Relaxed structures: Fm-3m Cs2GeF6(110) on P21/c As2Se3(010)

2 cells of Cs2GeF6(110) on 2 of As2Se3(010), with [001] along [100]; the film is strained by −2.3% and −3.2% in the plane and +2.6% along its normal. The learned potential PET-MAD placed the film on the substrate, for up to three pairs of terminations. DFT then relaxed up to 6 Å on each side of the interface, with the rest of the substrate held and the rest of the film rigid, and the same atoms of each slab alone.

The interface (40 As, 24 Cs, 72 F, 12 Ge and 60 Se atoms), relaxed in r2SCAN+rVV10:
208
Lattice="8.6126 0 0 -0.1093 12.1222 0 0 0 57.6" pbc="T T F"
Se 2.314 10.37 6.952
Se 6.62 10.37 6.952
Se 2.379 4.961 7.107
Se 6.686 4.961 7.107
As 3.853 12.05 7.801
As 8.16 12.05 7.801
As 3.94 3.297 7.943
As 8.246 3.297 7.943
Se 0.331 7.639 8.001
Se 4.638 7.639 8.001
Se 2.532 1.573 8.94
Se 6.838 1.573 8.94
As 1.745 9.346 9.035
As 6.052 9.346 9.035
As 1.745 6.024 9.154
As 6.051 6.024 9.154
Se 0.171 11.004 9.859
Se 4.478 11.004 9.859
Se 0.216 4.325 10.036
Se 4.523 4.325 10.036
Se 4.123 7.921 11.936
Se 8.43 7.921 11.936
Se 4.177 1.185 12.221
Se 8.484 1.185 12.221
As 2.615 6.195 12.783
As 6.922 6.195 12.783
As 2.608 2.859 13.002
As 6.914 2.859 13.002
Se 1.806 10.65 13.048
Se 6.112 10.65 13.048
Se 4.013 4.589 14.009
Se 8.32 4.589 14.009
As 0.4 8.92 14.055
As 4.707 8.92 14.055
As 0.517 0.134 14.273
As 4.823 0.134 14.273
Se 1.97 7.246 14.836
Se 6.276 7.246 14.836
Se 2.025 1.86 15.121
Se 6.331 1.86 15.121
Se 2.172 10.262 16.927
Se 6.478 10.262 16.927
Se 2.227 4.877 17.212
Se 6.534 4.877 17.212
As 3.68 11.988 17.774
As 7.987 11.988 17.774
As 3.797 3.203 17.993
As 8.103 3.203 17.993
Se 0.184 7.533 18.039
Se 4.49 7.533 18.039
Se 2.392 1.472 18.999
Se 6.698 1.472 18.999
As 1.589 9.264 19.046
As 5.895 9.264 19.046
As 1.582 5.927 19.264
As 5.888 5.927 19.264
Se 0.02 10.938 19.827
Se 4.326 10.938 19.827
Se 0.074 4.201 20.112
Se 4.38 4.201 20.112
Se 4.123 7.921 21.918
Se 8.43 7.921 21.918
Se 4.177 1.185 22.203
Se 8.484 1.185 22.203
As 2.615 6.195 22.765
As 6.922 6.195 22.765
As 2.608 2.859 22.984
As 6.914 2.859 22.984
Se 1.806 10.65 23.03
Se 6.112 10.65 23.03
Se 4.013 4.589 23.99
Se 8.32 4.589 23.99
As 0.4 8.92 24.037
As 4.707 8.92 24.037
As 0.517 0.134 24.255
As 4.823 0.134 24.255
Se 1.97 7.246 24.818
Se 6.276 7.246 24.818
Se 2.025 1.86 25.103
Se 6.331 1.86 25.103
Se 2.312 10.35 26.985
Se 6.613 10.373 26.995
Se 2.37 4.934 27.175
Se 6.665 4.915 27.184
As 3.818 12.063 27.872
As 8.126 12.079 27.877
As 3.931 3.276 27.996
As 8.235 3.258 27.997
Se 0.311 7.617 28.06
Se 4.647 7.625 28.072
Se 2.54 1.561 29.072
Se 6.861 1.56 29.087
As 1.713 9.335 29.071
As 6.044 9.35 29.095
As 1.73 5.975 29.227
As 6.057 5.97 29.244
Se 0.161 10.996 29.916
Se 4.466 11.023 29.913
Se 0.208 4.298 30.079
Se 4.506 4.288 30.079
F 6.512 9.23 32.099
F 6.555 11.837 32.139
F 6.637 3.163 32.192
F 6.548 5.769 32.184
Cs 4.424 1.42 33.225
Cs 0.229 1.453 33.241
Cs 0.115 7.51 33.337
Cs 4.357 7.476 33.329
Ge 6.539 10.525 33.349
Ge 6.595 4.46 33.419
F 4.731 10.525 33.391
F 8.346 10.502 33.385
F 4.787 4.436 33.455
F 8.402 4.511 33.453
F 6.535 9.228 34.629
F 6.616 3.185 34.709
F 6.574 5.751 34.702
F 6.547 11.788 34.655
F 2.323 0.161 35.245
F 2.32 2.703 35.247
F 2.255 6.226 35.248
F 2.253 8.767 35.25
F 0.519 1.433 36.522
Ge 2.32 1.431 36.533
F 4.121 1.429 36.528
F 0.457 7.498 36.53
Ge 2.258 7.495 36.54
F 4.06 7.493 36.519
Cs 0.01 10.522 36.542
Cs 4.459 10.542 36.542
Cs 0.078 4.444 36.567
Cs 4.502 4.465 36.567
F 2.309 0.164 37.823
F 2.325 2.698 37.826
F 2.255 6.225 37.823
F 2.271 8.759 37.826
F 6.591 3.196 38.447
F 6.605 5.729 38.446
F 6.536 9.257 38.447
F 6.55 11.79 38.446
Cs 0.213 1.447 39.741
Cs 4.419 1.414 39.74
F 4.797 4.433 39.736
Ge 6.597 4.463 39.739
F 8.397 4.491 39.74
Cs 0.158 7.508 39.741
Cs 4.364 7.475 39.74
F 4.742 10.494 39.736
Ge 6.542 10.524 39.739
F 8.343 10.552 39.74
F 6.588 3.194 41.029
F 6.604 5.729 41.033
F 6.534 9.256 41.029
F 6.55 11.79 41.033
F 2.312 0.165 41.654
F 2.326 2.699 41.653
F 2.257 6.226 41.654
F 2.272 8.76 41.653
F 0.518 1.402 42.942
Ge 2.318 1.432 42.946
F 4.118 1.46 42.947
Cs 0.085 4.445 42.946
Cs 4.492 4.478 42.948
F 0.463 7.463 42.942
Ge 2.263 7.493 42.946
F 4.064 7.521 42.947
Cs 0.031 10.506 42.946
Cs 4.437 10.539 42.948
F 2.309 0.164 44.236
F 2.325 2.698 44.239
F 2.255 6.225 44.236
F 2.271 8.759 44.239
F 6.591 3.196 44.861
F 6.605 5.729 44.859
F 6.536 9.257 44.861
F 6.55 11.79 44.859
Ge 6.596 4.464 46.147
Ge 6.542 10.525 46.147
Cs 0.235 1.44 46.155
Cs 4.396 1.425 46.157
F 4.794 4.466 46.156
F 8.398 4.46 46.163
Cs 0.181 7.501 46.155
Cs 4.341 7.486 46.157
F 4.739 10.527 46.156
F 8.343 10.521 46.163
F 6.595 3.197 47.438
F 6.592 5.728 47.44
F 6.54 9.258 47.438
F 6.538 11.789 47.44
F 2.321 0.161 48.078
F 2.302 2.704 48.078
F 2.267 6.222 48.078
F 2.248 8.765 48.078
F 0.501 1.419 49.336
F 4.122 1.446 49.336
F 0.446 7.48 49.336
F 4.067 7.507 49.336
Ge 2.312 1.433 49.392
Cs 0.118 4.449 49.374
Cs 4.452 4.479 49.377
Ge 2.257 7.494 49.392
Cs 0.064 10.51 49.374
Cs 4.397 10.54 49.377
F 2.32 0.119 50.602
F 2.302 2.744 50.603
F 2.265 6.18 50.602
F 2.248 8.806 50.603

The strained slab of Fm-3m Cs2GeF6(110) alone (24 Cs, 72 F and 12 Ge atoms), relaxed in r2SCAN+rVV10:
108
Lattice="8.6126 0 0 -0.1093 12.1222 0 0 0 32" pbc="T T F"
F 6.601 3.152 6.741
F 6.583 5.777 6.742
F 6.548 9.214 6.741
F 6.529 11.841 6.738
Cs 4.455 1.421 7.967
Cs 0.172 1.452 7.969
F 4.783 4.452 8.008
Ge 6.593 4.465 7.953
F 8.403 4.477 8.008
Cs 0.114 7.513 7.975
Cs 4.405 7.483 7.97
F 4.727 10.516 8.006
Ge 6.538 10.53 7.951
F 8.347 10.542 8.008
F 6.602 3.193 9.266
F 6.583 5.736 9.268
F 6.547 9.259 9.266
F 6.528 11.801 9.264
F 2.319 0.17 9.905
F 2.317 2.7 9.905
F 2.265 6.231 9.905
F 2.265 8.762 9.905
F 0.519 1.438 11.189
Ge 2.321 1.435 11.197
F 4.122 1.432 11.181
Cs 0.068 4.457 11.189
Cs 4.518 4.472 11.192
F 0.466 7.499 11.188
Ge 2.268 7.497 11.197
F 4.069 7.493 11.182
Cs 0.011 10.519 11.186
Cs 4.465 10.535 11.191
F 2.315 0.166 12.482
F 2.331 2.7 12.485
F 2.26 6.227 12.482
F 2.276 8.762 12.485
F 6.597 3.198 13.107
F 6.611 5.732 13.105
F 6.542 9.259 13.107
F 6.556 11.793 13.105
Cs 0.219 1.45 14.4
Cs 4.425 1.416 14.399
F 4.803 4.435 14.395
Ge 6.603 4.465 14.399
F 8.403 4.493 14.399
Cs 0.164 7.511 14.4
Cs 4.37 7.478 14.399
F 4.748 10.496 14.395
Ge 6.548 10.526 14.399
F 8.348 10.554 14.399
F 6.594 3.197 15.689
F 6.61 5.731 15.692
F 6.539 9.258 15.689
F 6.555 11.792 15.692
F 2.318 0.168 16.314
F 2.332 2.701 16.312
F 2.263 6.229 16.314
F 2.277 8.762 16.312
F 0.523 1.404 17.602
Ge 2.324 1.434 17.605
F 4.124 1.462 17.606
Cs 0.091 4.447 17.606
Cs 4.498 4.48 17.607
F 0.469 7.465 17.602
Ge 2.269 7.495 17.605
F 4.07 7.523 17.606
Cs 0.036 10.508 17.606
Cs 4.443 10.541 17.607
F 2.315 0.166 18.895
F 2.331 2.7 18.899
F 2.26 6.227 18.895
F 2.276 8.762 18.899
F 6.597 3.198 19.52
F 6.611 5.732 19.519
F 6.542 9.259 19.52
F 6.556 11.793 19.519
Cs 0.241 1.442 20.815
Cs 4.402 1.427 20.817
F 4.8 4.468 20.815
Ge 6.602 4.467 20.806
F 8.403 4.462 20.822
Cs 0.187 7.503 20.815
Cs 4.347 7.488 20.817
F 4.745 10.53 20.815
Ge 6.548 10.528 20.806
F 8.349 10.523 20.822
F 6.601 3.199 22.098
F 6.598 5.731 22.099
F 6.546 9.26 22.098
F 6.544 11.792 22.099
F 2.327 0.163 22.737
F 2.308 2.706 22.738
F 2.272 6.224 22.737
F 2.253 8.767 22.738
F 0.507 1.422 23.995
F 4.128 1.448 23.996
Cs 0.124 4.451 24.034
Cs 4.458 4.481 24.036
F 0.452 7.483 23.995
F 4.073 7.509 23.996
Cs 0.07 10.512 24.034
Cs 4.403 10.543 24.036
Ge 2.318 1.435 24.051
Ge 2.263 7.497 24.051
F 2.326 0.121 25.262
F 2.308 2.747 25.262
F 2.271 6.182 25.262
F 2.253 8.808 25.262
